Relaxed crystal structures

Ta4SnC2 (Cmcm), relaxed in r2SCAN:
{"group": "Cmcm", "cell": {"a": 3.334, "b": 10.808, "c": 11.422}, "sites": [["Ta", "4a", 0, 0, 0], ["Ta", "4c", 0, 0.3996, 0.25], ["Ta", "8f", 0, 0.258, 0.6027], ["Sn", "4c", 0, 0.1014, 0.25], ["C", "8f", 0, 0.3644, 0.0597]]}
